Relaxed structures: In0.875Ga0.125As/In0.75Al0.25P on In0.75Al0.25As(001)

Each layer is strained to the substrate's lattice, and an alloy is one quasirandom cell.

A superlattice of the two layers (Al5As24Ga3In40P24), relaxed in r2SCAN:
96
Lattice="8.4584 0 0 0 8.4584 0 0 0 34.8876" pbc="T T T"
In 0.011 8.456 0.733
In 0.01 4.228 0.794
Ga 4.216 4.229 0.791
In 4.217 8.457 0.789
As 2.212 4.216 2.244
As 6.244 4.228 2.21
As 2.098 0.012 2.312
As 6.359 0 2.277
In 6.329 2.132 3.792
In 2.128 6.326 3.799
In 6.33 6.326 3.782
In 2.13 2.132 3.852
As 4.235 6.346 5.341
As 8.452 6.334 5.319
As 4.257 2.112 5.388
As 8.431 2.122 5.364
In 8.43 4.25 6.894
In 4.257 4.252 6.899
In 4.255 8.435 6.905
In 8.429 8.435 6.9
As 2.122 0.001 8.408
As 2.113 4.23 8.387
As 6.346 4.328 8.487
As 6.332 8.355 8.508
In 2.135 2.128 9.933
In 6.33 2.124 9.933
In 2.131 6.332 9.932
Ga 6.33 6.328 9.937
As 8.361 6.357 11.341
As 0.003 2.097 11.434
As 4.328 6.257 11.411
As 4.235 2.207 11.503
Ga 4.258 4.253 12.883
In 8.441 4.252 12.896
In 4.253 8.438 12.912
In 8.435 8.431 12.953
As 6.245 4.233 14.347
As 2.222 4.258 14.294
As 2.135 8.44 14.446
As 6.323 0 14.5
In 2.159 2.168 15.901
In 2.16 6.298 15.945
In 6.302 2.166 15.964
In 6.301 6.296 15.965
As 0.02 2.14 17.425
As 0.007 6.322 17.435
As 4.211 2.234 17.543
As 4.223 6.227 17.554
In 4.22 0.002 18.939
In 0.011 0.001 18.953
In 0.01 4.23 18.996
Al 4.221 4.231 18.989
P 2.236 4.241 20.335
P 6.225 4.231 20.305
P 6.33 0 20.364
P 2.131 8.448 20.395
In 2.18 2.127 21.789
In 6.28 2.128 21.775
In 2.181 6.331 21.837
In 6.284 6.332 21.784
P 8.455 2.124 23.108
P 8.439 6.338 23.156
P 4.234 2.112 23.326
P 4.26 6.346 23.37
In 8.431 4.21 24.55
Al 4.249 0.021 24.572
In 8.431 0.023 24.554
Al 4.25 4.208 24.565
P 2.225 0.001 25.838
P 2.216 4.228 25.813
P 6.224 0.105 25.934
P 6.237 4.124 25.91
In 2.172 2.127 27.258
Al 6.288 2.129 27.259
In 2.175 6.331 27.259
In 6.287 6.332 27.259
P 8.353 2.102 28.509
P 0 6.358 28.603
P 4.338 2.212 28.671
P 4.233 6.247 28.768
In 4.251 0.024 30.047
In 8.433 0.025 30.031
Al 4.251 4.208 30.021
In 8.435 4.206 29.974
P 2.21 4.203 31.292
P 6.246 4.226 31.347
P 2.121 0.017 31.445
P 6.335 0.001 31.501
In 2.152 2.162 32.838
In 2.152 6.29 32.797
In 6.305 2.164 32.861
In 6.307 6.292 32.858
P 0.007 2.141 34.223
P 0.018 6.315 34.213
P 4.211 6.233 34.339
P 4.22 2.223 34.35
